Relaxed structures from a DFT study of SiH3I adsorbed on Ni/Si-terminated NiSi(010) (axes b < a < c)

They can include metastable forms and reference structures, such as a clean host or a free molecule. Learned potentials proposed many of the starting structures, and made any amorphous part.

A slab (H3INi40Si41), relaxed in rev-vdW-DF2 with the first 32 atoms held:
85
Lattice="11.2008 0 0 -5.6004 10.3126 0 0 0 22.5" pbc="T T F"
Ni 1.742 0.04 6
Ni 7.342 0.04 6
Si -0.473 0.931 6
Si 5.128 0.931 6
Ni 1.058 2.618 6
Ni 6.659 2.618 6
Si 3.273 3.509 6
Si 8.873 3.509 6
Ni 1.742 5.196 6
Ni 7.343 5.196 6
Si -0.473 6.087 6
Si 5.128 6.087 6
Ni 1.058 7.774 6
Ni 6.659 7.774 6
Si -2.328 8.666 6
Si 3.273 8.666 6
Si 2.328 1.647 7.682
Si 7.928 1.647 7.682
Ni -1.058 2.538 7.682
Ni 4.542 2.538 7.682
Si 0.473 4.225 7.682
Si 6.073 4.225 7.682
Ni -1.742 5.117 7.682
Ni 3.858 5.117 7.682
Si -3.273 6.803 7.682
Si 2.328 6.803 7.682
Ni -1.058 7.695 7.682
Ni 4.542 7.695 7.682
Si 0.473 9.382 7.682
Si 6.073 9.382 7.682
Ni -1.742 10.273 7.682
Ni 3.858 10.273 7.682
Ni 7.352 0.047 9.344
Si 5.162 0.914 9.314
Ni 6.672 2.628 9.336
Si 3.24 3.533 9.322
Si -2.343 8.672 9.345
Si 3.267 8.671 9.348
Ni 1.741 0.065 9.367
Si -0.467 0.964 9.351
Ni 1.052 2.643 9.351
Si 8.889 3.514 9.37
Ni 1.732 5.209 9.365
Ni 7.355 5.204 9.356
Si -0.471 6.078 9.371
Si 5.131 6.098 9.354
Ni 1.055 7.775 9.389
Ni 6.659 7.787 9.361
Ni 4.546 2.521 10.887
Si 7.889 1.631 11.05
Si 6.051 4.222 11
Ni 3.865 5.109 11.033
Si -3.259 6.789 11.048
Ni -1.081 7.719 11.037
Ni 4.529 7.718 11.027
Si 0.451 9.408 11.026
Si 6.073 9.383 11.031
Ni -1.733 10.297 10.999
Ni 3.87 10.3 11.005
Si 2.333 1.699 11.063
Ni -1.078 2.532 11.104
Si 0.512 4.156 11.097
Ni -1.716 5.102 11.08
Si 2.363 6.785 11.053
Ni 1.079 7.833 12.536
Ni 1.753 0.095 12.561
Ni 7.294 0.083 12.6
Ni 6.559 2.652 12.579
Si 8.687 3.479 12.638
Ni 7.291 5.229 12.555
Si -0.342 6.109 12.571
Ni 6.663 7.817 12.572
Si -0.372 0.89 12.658
Si 5.127 0.898 12.698
Si 3.438 3.415 12.688
Ni 1.812 5.173 12.701
Si 5.195 6.084 12.657
Si -2.413 8.673 12.663
Si 3.207 8.698 12.66
Ni 1.171 2.646 12.82
H 2.123 5.595 14.216
H 0.637 2.624 14.358
Si 1.316 4.117 14.608
I -0.885 5.264 15.388
H 2.054 3.847 15.872

A slab (H3INi40Si41), relaxed in rev-vdW-DF2 with the first 32 atoms held:
85
Lattice="11.2008 0 0 -5.6004 10.3126 0 0 0 22.5" pbc="T T F"
Ni 1.742 0.04 6
Ni 7.342 0.04 6
Si -0.473 0.931 6
Si 5.128 0.931 6
Ni 1.058 2.618 6
Ni 6.659 2.618 6
Si 3.273 3.509 6
Si 8.873 3.509 6
Ni 1.742 5.196 6
Ni 7.343 5.196 6
Si -0.473 6.087 6
Si 5.128 6.087 6
Ni 1.058 7.774 6
Ni 6.659 7.774 6
Si -2.328 8.666 6
Si 3.273 8.666 6
Si 2.328 1.647 7.682
Si 7.928 1.647 7.682
Ni -1.058 2.538 7.682
Ni 4.542 2.538 7.682
Si 0.473 4.225 7.682
Si 6.073 4.225 7.682
Ni -1.742 5.117 7.682
Ni 3.858 5.117 7.682
Si -3.273 6.803 7.682
Si 2.328 6.803 7.682
Ni -1.058 7.695 7.682
Ni 4.542 7.695 7.682
Si 0.473 9.382 7.682
Si 6.073 9.382 7.682
Ni -1.742 10.273 7.682
Ni 3.858 10.273 7.682
Ni 1.745 0.044 9.346
Si 5.15 0.959 9.339
Si 3.26 3.5 9.343
Ni 1.731 5.202 9.347
Si 5.164 6.089 9.326
Ni 1.039 7.786 9.342
Si -2.341 8.652 9.344
Si 3.243 8.691 9.326
Ni 7.34 0.068 9.377
Si -0.468 0.943 9.354
Ni 1.058 2.628 9.364
Ni 6.678 2.645 9.374
Si 8.887 3.525 9.367
Ni 7.362 5.2 9.356
Si -0.48 6.083 9.364
Ni 6.665 7.785 9.362
Ni 3.85 5.131 10.935
Ni 4.518 7.718 10.949
Si 2.357 1.641 11.027
Ni 4.55 2.539 11.041
Si 6.038 4.247 11.046
Si 2.329 6.816 11.01
Ni -1.089 7.684 11.047
Si 0.456 9.344 11.028
Si 6.069 9.379 11.036
Ni -1.732 10.261 10.966
Ni 3.877 10.293 11.041
Si 7.91 1.66 11.096
Ni -1.053 2.546 11.051
Si 0.504 4.225 11.067
Ni -1.716 5.144 11.111
Si -3.307 6.756 11.076
Ni 7.326 0.05 12.556
Ni 1.773 0.066 12.572
Si -0.341 0.912 12.65
Si 5.185 0.853 12.62
Ni 1.113 2.647 12.571
Si 8.789 3.528 12.569
Ni 1.807 5.254 12.591
Ni 1.106 7.822 12.594
Ni 6.604 7.783 12.568
Si 3.231 3.498 12.667
Si -0.325 6.101 12.69
Si 4.999 6.131 12.664
Si -2.431 8.628 12.652
Si 3.241 8.64 12.664
Ni 6.602 2.678 12.772
Ni 7.178 5.215 12.77
H 7.624 5.577 14.266
H 6.385 2.49 14.379
Si 6.936 4.038 14.638
I 9.33 3.207 15.333
H 6.212 4.373 15.898

A slab (H3INi40Si41), relaxed in rev-vdW-DF2 with the first 32 atoms held:
85
Lattice="11.2008 0 0 -5.6004 10.3126 0 0 0 22.5" pbc="T T F"
Ni 1.742 0.04 6
Ni 7.342 0.04 6
Si -0.473 0.931 6
Si 5.128 0.931 6
Ni 1.058 2.618 6
Ni 6.659 2.618 6
Si 3.273 3.509 6
Si 8.873 3.509 6
Ni 1.742 5.196 6
Ni 7.343 5.196 6
Si -0.473 6.087 6
Si 5.128 6.087 6
Ni 1.058 7.774 6
Ni 6.659 7.774 6
Si -2.328 8.666 6
Si 3.273 8.666 6
Si 2.328 1.647 7.682
Si 7.928 1.647 7.682
Ni -1.058 2.538 7.682
Ni 4.542 2.538 7.682
Si 0.473 4.225 7.682
Si 6.073 4.225 7.682
Ni -1.742 5.117 7.682
Ni 3.858 5.117 7.682
Si -3.273 6.803 7.682
Si 2.328 6.803 7.682
Ni -1.058 7.695 7.682
Ni 4.542 7.695 7.682
Si 0.473 9.382 7.682
Si 6.073 9.382 7.682
Ni -1.742 10.273 7.682
Ni 3.858 10.273 7.682
Ni 7.331 0.046 9.347
Si -0.438 0.934 9.326
Ni 6.639 2.63 9.342
Si 3.259 3.495 9.344
Si 8.845 3.535 9.327
Ni 1.744 5.2 9.346
Si 5.151 6.115 9.339
Si 3.259 8.657 9.342
Ni 1.762 0.044 9.356
Si 5.12 0.926 9.364
Ni 1.064 2.629 9.363
Ni 7.341 5.225 9.377
Si -0.468 6.099 9.354
Ni 1.057 7.784 9.364
Ni 6.678 7.802 9.375
Si -2.312 8.681 9.367
Ni 3.849 10.288 10.934
Si 7.928 1.66 11.011
Ni 4.512 2.527 11.046
Ni -1.083 2.562 10.951
Si 0.47 4.222 11.037
Si 6.055 4.189 11.027
Ni -1.723 5.138 11.044
Ni 3.867 5.105 10.963
Si 2.357 6.797 11.026
Ni 4.55 7.695 11.039
Si 6.036 9.405 11.045
Si 2.293 1.598 11.076
Si -3.29 6.816 11.097
Ni -1.053 7.703 11.052
Si 0.505 9.381 11.068
Ni -1.715 10.299 11.112
Ni 7.408 0.098 12.591
Ni 1.004 2.626 12.569
Ni 6.705 2.667 12.594
Ni 1.775 5.223 12.572
Ni 7.323 5.207 12.556
Si 5.181 6.01 12.621
Si -0.338 6.07 12.649
Ni 1.116 7.804 12.573
Si -2.414 8.685 12.57
Si 5.275 0.945 12.69
Si 10.598 0.973 12.666
Si 3.17 3.471 12.652
Si 8.839 3.485 12.664
Si 3.234 8.656 12.667
Ni 1.576 0.059 12.769
Ni 6.597 7.836 12.769
H 2.029 0.42 14.265
H 6.381 7.649 14.378
Si -4.271 9.198 14.634
I -1.868 8.35 15.315
H -4.987 9.532 15.898

A slab (H3INi40Si41), relaxed in rev-vdW-DF2 with the first 32 atoms held:
85
Lattice="11.2008 0 0 -5.6004 10.3126 0 0 0 22.5" pbc="T T F"
Ni 1.742 0.04 6
Ni 7.342 0.04 6
Si -0.473 0.931 6
Si 5.128 0.931 6
Ni 1.058 2.618 6
Ni 6.659 2.618 6
Si 3.273 3.509 6
Si 8.873 3.509 6
Ni 1.742 5.196 6
Ni 7.343 5.196 6
Si -0.473 6.087 6
Si 5.128 6.087 6
Ni 1.058 7.774 6
Ni 6.659 7.774 6
Si -2.328 8.666 6
Si 3.273 8.666 6
Si 2.328 1.647 7.682
Si 7.928 1.647 7.682
Ni -1.058 2.538 7.682
Ni 4.542 2.538 7.682
Si 0.473 4.225 7.682
Si 6.073 4.225 7.682
Ni -1.742 5.117 7.682
Ni 3.858 5.117 7.682
Si -3.273 6.803 7.682
Si 2.328 6.803 7.682
Ni -1.058 7.695 7.682
Ni 4.542 7.695 7.682
Si 0.473 9.382 7.682
Si 6.073 9.382 7.682
Ni -1.742 10.273 7.682
Ni 3.858 10.273 7.682
Ni 1.743 0.045 9.343
Si -0.446 0.912 9.342
Si 5.132 0.94 9.34
Ni 6.639 2.628 9.35
Si 8.839 3.508 9.313
Ni 7.333 5.202 9.341
Si -0.444 6.116 9.321
Si -2.347 8.664 9.332
Ni 7.339 0.056 9.394
Ni 1.082 2.623 9.381
Si 3.283 3.508 9.361
Ni 1.771 5.209 9.363
Si 5.116 6.102 9.365
Ni 1.07 7.806 9.367
Ni 6.645 7.793 9.397
Si 3.283 8.677 9.369
Ni -1.051 2.53 10.927
Ni -1.738 5.122 10.937
Si 7.965 1.693 11.024
Si 6.082 4.196 11.034
Si 0.421 4.258 10.982
Si -3.3 6.73 11.034
Si 2.349 6.805 11.04
Ni -1.084 7.701 11.008
Ni -1.74 10.266 10.986
Si 2.324 1.608 11.071
Ni 4.519 2.534 11.084
Ni 3.897 5.112 11.075
Ni 4.513 7.71 11.096
Si 0.45 9.4 11.076
Si 6.076 9.413 11.088
Ni 3.88 10.285 11.054
Ni 1 2.695 12.523
Ni 1.654 5.259 12.529
Si -2.482 8.607 12.537
Ni 7.341 0.157 12.635
Si 5.2 0.974 12.642
Ni 7.394 5.125 12.616
Ni 1.025 7.796 12.558
Ni 6.644 7.761 12.553
Ni 1.732 0.095 12.7
Si -0.431 0.958 12.691
Si 8.99 3.503 12.657
Si 3.127 3.567 12.665
Si -0.475 6.058 12.67
Si 3.125 8.674 12.691
Ni 6.776 2.642 12.786
Si 5.181 6.068 12.761
H 7.325 1.454 13.742
H 4.056 3.565 14.029
Si 5.705 4.175 14.108
I 3.708 0.505 14.759
H 5.789 4.379 15.598

A slab (H3INi40Si41), relaxed in rev-vdW-DF2 with the first 32 atoms held:
85
Lattice="11.2008 0 0 -5.6004 10.3126 0 0 0 22.5" pbc="T T F"
Ni 1.742 0.04 6
Ni 7.342 0.04 6
Si -0.473 0.931 6
Si 5.128 0.931 6
Ni 1.058 2.618 6
Ni 6.659 2.618 6
Si 3.273 3.509 6
Si 8.873 3.509 6
Ni 1.742 5.196 6
Ni 7.343 5.196 6
Si -0.473 6.087 6
Si 5.128 6.087 6
Ni 1.058 7.774 6
Ni 6.659 7.774 6
Si -2.328 8.666 6
Si 3.273 8.666 6
Si 2.328 1.647 7.682
Si 7.928 1.647 7.682
Ni -1.058 2.538 7.682
Ni 4.542 2.538 7.682
Si 0.473 4.225 7.682
Si 6.073 4.225 7.682
Ni -1.742 5.117 7.682
Ni 3.858 5.117 7.682
Si -3.273 6.803 7.682
Si 2.328 6.803 7.682
Ni -1.058 7.695 7.682
Ni 4.542 7.695 7.682
Si 0.473 9.382 7.682
Si 6.073 9.382 7.682
Ni -1.742 10.273 7.682
Ni 3.858 10.273 7.682
Si 5.165 0.952 9.324
Ni 1.042 2.623 9.344
Si 3.234 3.498 9.322
Si 8.874 3.516 9.346
Si -0.46 6.074 9.35
Si 5.142 6.118 9.327
Ni 1.057 7.788 9.346
Ni 6.655 7.79 9.329
Si -2.356 8.668 9.338
Ni 1.726 0.052 9.405
Ni 7.364 0.052 9.362
Si -0.471 0.922 9.355
Ni 6.677 2.639 9.387
Ni 1.729 5.202 9.352
Ni 7.355 5.212 9.393
Si 3.286 8.676 9.363
Ni 3.868 0.001 10.949
Ni 3.831 5.128 10.912
Ni -1.068 2.536 11.022
Ni 4.501 2.547 10.999
Si 6.004 4.237 11
Si 2.315 6.821 11.024
Ni -1.066 7.692 10.98
Si 0.446 9.39 11.011
Si 7.966 1.635 11.073
Si 2.318 1.705 11.073
Si 0.49 4.188 11.059
Ni -1.705 5.11 11.071
Si -3.266 6.828 11.063
Ni 4.526 7.69 11.081
Si 6.141 9.238 11.098
Ni 3.896 10.267 11.071
Ni 1.824 0.046 12.538
Si -0.256 0.889 12.53
Ni 6.621 2.661 12.524
Ni 7.295 0.072 12.571
Ni 1.789 5.248 12.559
Ni 7.288 5.233 12.591
Si 5.117 6.005 12.616
Si -0.344 6.088 12.625
Ni 1.035 7.839 12.574
Si -2.262 8.699 12.641
Si 5.165 0.914 12.653
Ni 1.093 2.698 12.72
Si 3.28 3.537 12.696
Si 8.744 3.543 12.688
Si 3.156 8.66 12.68
Ni 6.766 7.728 12.819
H 6.675 7.779 14.529
Si 7.397 6.323 14.601
I -0.816 3.045 14.748
H -2.456 6.61 15.198
H 6.549 5.684 15.655
